Relaxed structures: Pm-3m SrHg(111) on C2/c Nb2O5(100)

2 cells of SrHg(111) on 2 of Nb2O5(100), with [10-1] along [001]; the film is strained by +0.7% and −0.7% in the plane and +0.2% along its normal. The learned potential PET-MAD placed the film on the substrate, for up to three pairs of terminations. DFT then relaxed up to 6 Å on each side of the interface, with the rest of the substrate held and the rest of the film rigid, and the same atoms of each slab alone.

The interface (12 Hg, 24 Nb, 60 O and 12 Sr atoms), relaxed in r2SCAN+rVV10:
108
Lattice="0 5.5447 0 -9.7361 0 0 0 0 46.08" pbc="T T F"
O -5.008 2.349 6.985
O -0.14 2.349 6.985
O -9.595 5.122 6.989
O -4.726 5.122 6.989
Nb -5.954 0.767 7.787
Nb -1.086 0.767 7.787
O -7.405 2.125 7.771
O -2.537 2.125 7.771
Nb -8.659 3.539 7.786
Nb -3.791 3.539 7.786
O -7.199 4.896 7.768
O -2.331 4.896 7.768
O -5.383 0.87 9.577
O -0.515 0.87 9.577
O -9.223 3.641 9.578
O -4.355 3.641 9.578
O -7.583 0.005 10.914
O -2.716 0.005 10.914
O -7.022 2.777 10.914
O -2.154 2.777 10.914
Nb -6.051 1.32 11.315
Nb -1.183 1.32 11.315
Nb -8.552 4.093 11.315
Nb -3.684 4.093 11.315
O -9.384 2.2 12.121
O -4.516 2.2 12.121
O -5.22 4.972 12.121
O -0.352 4.972 12.121
O -6.95 1.142 13.212
O -2.082 1.142 13.212
O -7.654 3.915 13.212
O -2.786 3.915 13.212
Nb -8.477 2.033 14.028
Nb -3.609 2.033 14.028
Nb -6.127 4.805 14.028
Nb -1.259 4.805 14.028
O -9.46 0.571 14.41
O -4.592 0.571 14.41
O -5.144 3.344 14.41
O -0.276 3.344 14.41
O -7.788 2.5 15.75
O -2.92 2.5 15.75
O -6.816 5.272 15.75
O -1.948 5.272 15.75
O -5.144 1.657 17.089
O -0.276 1.657 17.089
O -9.46 4.429 17.089
O -4.592 4.429 17.089
Nb -6.127 0.195 17.471
Nb -1.259 0.195 17.471
Nb -8.477 2.967 17.471
Nb -3.609 2.967 17.471
O -7.654 1.086 18.287
O -2.786 1.086 18.287
O -6.95 3.858 18.287
O -2.082 3.858 18.287
O -0.348 0.028 19.383
O -5.224 0.067 19.405
O -9.377 2.837 19.403
O -4.518 2.8 19.384
Nb -8.533 0.937 20.119
Nb -6.066 3.711 20.123
Nb -3.669 0.965 20.199
Nb -1.196 3.736 20.19
O -7.01 2.231 20.607
O -2.172 2.262 20.557
O -7.59 5.003 20.606
O -2.692 5.034 20.556
O -9.393 1.395 21.836
O -5.2 4.163 21.841
O -4.049 1.32 22.19
O -0.788 4.102 22.168
O -7.168 0.262 23.351
O -7.4 3.034 23.36
Nb -8.56 1.514 23.465
Nb -6.013 4.287 23.48
Nb -3.796 1.429 23.996
Nb -1.029 4.202 23.976
O -9.53 0.064 24.498
O -5.036 2.836 24.518
O -2.421 2.808 24.544
O -2.401 0.028 24.557
O -9.585 2.796 24.632
O -4.99 0.028 24.652
Sr -0.873 1.375 26.249
Sr -3.892 4.156 26.205
Hg -8.535 4.145 27.958
Hg -3.437 1.385 28.201
Sr -6.647 1.364 28.779
Sr -1.719 4.144 29.291
Hg -4.957 4.134 29.895
Hg -0.056 1.367 30.066
Sr -8.132 4.135 31.295
Sr -3.403 1.361 31.412
Hg -6.586 1.361 32.435
Hg -1.718 4.133 32.435
Sr -0.095 1.361 33.578
Sr -4.963 4.133 33.578
Hg -3.339 1.365 34.745
Hg -8.207 4.137 34.745
Sr -6.577 1.363 35.793
Sr -1.71 4.135 35.793
Hg -0.083 1.365 37.021
Hg -4.951 4.137 37.021
Sr -3.32 1.364 38.167
Sr -8.188 4.137 38.167
Hg -6.54 1.361 39.035
Hg -1.672 4.134 39.035

The strained slab of Pm-3m SrHg(111) alone (12 Hg and 12 Sr atoms), relaxed in r2SCAN+rVV10:
24
Lattice="0 5.5447 0 -9.7361 0 0 0 0 25.6" pbc="T T F"
Sr -0.075 1.357 6.639
Sr -4.943 4.13 6.639
Hg -3.32 1.357 7.812
Hg -8.188 4.129 7.812
Sr -6.561 1.358 8.982
Sr -1.693 4.131 8.982
Hg -0.066 1.361 10.049
Hg -4.934 4.133 10.049
Sr -3.309 1.359 11.239
Sr -8.177 4.131 11.239
Hg -6.55 1.361 12.361
Hg -1.681 4.133 12.361
Sr -0.059 1.361 13.503
Sr -4.927 4.133 13.503
Hg -3.303 1.365 14.67
Hg -8.171 4.137 14.67
Sr -6.541 1.363 15.719
Sr -1.673 4.135 15.719
Hg -0.046 1.365 16.946
Hg -4.914 4.137 16.946
Sr -3.284 1.365 18.093
Sr -8.152 4.137 18.093
Hg -6.504 1.362 18.961
Hg -1.636 4.134 18.961

The interface (12 Hg, 24 Nb, 60 O and 12 Sr atoms), relaxed in r2SCAN+rVV10:
108
Lattice="0 5.5447 0 -9.7361 0 0 0 0 46.08" pbc="T T F"
O -5.008 2.349 7.069
O -0.14 2.349 7.069
O -9.595 5.122 7.072
O -4.726 5.122 7.072
Nb -5.954 0.767 7.87
Nb -1.086 0.767 7.87
O -7.405 2.125 7.854
O -2.537 2.125 7.854
Nb -8.659 3.539 7.869
Nb -3.791 3.539 7.869
O -7.199 4.896 7.851
O -2.331 4.896 7.851
O -5.383 0.87 9.661
O -0.515 0.87 9.661
O -9.223 3.641 9.661
O -4.355 3.641 9.661
O -7.583 0.005 10.997
O -2.716 0.005 10.997
O -7.022 2.777 10.997
O -2.154 2.777 10.997
Nb -6.051 1.32 11.398
Nb -1.183 1.32 11.398
Nb -8.552 4.093 11.399
Nb -3.684 4.093 11.399
O -9.384 2.2 12.204
O -4.516 2.2 12.204
O -5.22 4.972 12.204
O -0.352 4.972 12.204
O -6.95 1.142 13.296
O -2.082 1.142 13.296
O -7.654 3.915 13.296
O -2.786 3.915 13.296
Nb -8.477 2.033 14.111
Nb -3.609 2.033 14.111
Nb -6.127 4.805 14.111
Nb -1.259 4.805 14.111
O -9.46 0.571 14.493
O -4.592 0.571 14.493
O -5.144 3.344 14.493
O -0.276 3.344 14.493
O -7.788 2.5 15.833
O -2.92 2.5 15.833
O -6.816 5.272 15.833
O -1.948 5.272 15.833
O -5.144 1.657 17.172
O -0.276 1.657 17.172
O -9.46 4.429 17.172
O -4.592 4.429 17.172
Nb -6.127 0.195 17.555
Nb -1.259 0.195 17.555
Nb -8.477 2.967 17.555
Nb -3.609 2.967 17.555
O -7.654 1.086 18.37
O -2.786 1.086 18.37
O -6.95 3.858 18.37
O -2.082 3.858 18.37
O -5.225 0.037 19.47
O -0.351 0.041 19.47
O -9.393 2.818 19.475
O -4.525 2.816 19.478
Nb -8.535 0.942 20.223
Nb -3.677 0.947 20.241
Nb -6.057 3.724 20.269
Nb -1.197 3.719 20.251
O -7.043 2.258 20.686
O -2.184 2.259 20.688
O -7.569 5.027 20.697
O -2.702 5.027 20.681
O -4.416 1.276 22.045
O -9.276 1.379 21.997
O -5.393 4.094 22.101
O -0.543 4.16 22.071
O -2.617 2.964 23.647
Nb -8.64 1.464 23.716
Nb -3.807 1.444 23.769
Nb -5.986 4.245 23.839
Nb -1.16 4.189 23.807
O -7.151 0.273 23.852
O -7.453 2.996 23.928
O -2.328 0.24 24.104
O -9.591 5.519 24.627
O -4.981 2.711 24.718
O -0.194 2.693 24.659
O -4.811 5.527 24.788
Sr -1.15 1.141 26.273
Sr -6.046 1.404 26.414
Hg -3.037 3.863 26.82
Hg -8.184 4.188 26.771
Hg -8.982 2.083 28.772
Hg -4.456 5.295 28.883
Sr -2.676 2.4 29.725
Sr -7.614 4.931 29.787
Hg -5.951 2.184 30.567
Hg -1.13 5.124 30.847
Sr -9.228 2.266 32.076
Sr -4.36 5.038 32.076
Hg -2.737 2.266 33.218
Hg -7.605 5.038 33.218
Sr -5.974 2.266 34.345
Sr -1.106 5.038 34.345
Hg -9.216 2.269 35.536
Hg -4.348 5.041 35.536
Sr -2.72 2.267 36.597
Sr -7.588 5.04 36.597
Hg -5.962 2.269 37.77
Hg -1.093 5.041 37.77
Sr -9.205 2.267 38.945
Sr -4.337 5.04 38.945

The strained slab of Pm-3m SrHg(111) alone (12 Hg and 12 Sr atoms), relaxed in r2SCAN+rVV10:
24
Lattice="0 5.5447 0 -9.7361 0 0 0 0 25.6" pbc="T T F"
Hg -2.807 2.23 6.842
Hg -7.674 4.995 6.841
Sr -6.014 2.224 7.452
Sr -1.145 5.002 7.45
Hg -9.23 2.229 8.585
Hg -4.36 4.998 8.581
Sr -2.753 2.227 9.922
Sr -7.62 5 9.922
Hg -6.005 2.228 10.902
Hg -1.136 5 10.9
Sr -9.236 2.228 12.101
Sr -4.368 5 12.101
Hg -2.745 2.228 13.243
Hg -7.613 5 13.243
Sr -5.982 2.228 14.37
Sr -1.114 5 14.37
Hg -9.224 2.231 15.561
Hg -4.356 5.003 15.561
Sr -2.728 2.229 16.622
Sr -7.596 5.002 16.622
Hg -5.969 2.231 17.795
Hg -1.101 5.003 17.795
Sr -9.213 2.229 18.97
Sr -4.345 5.001 18.97
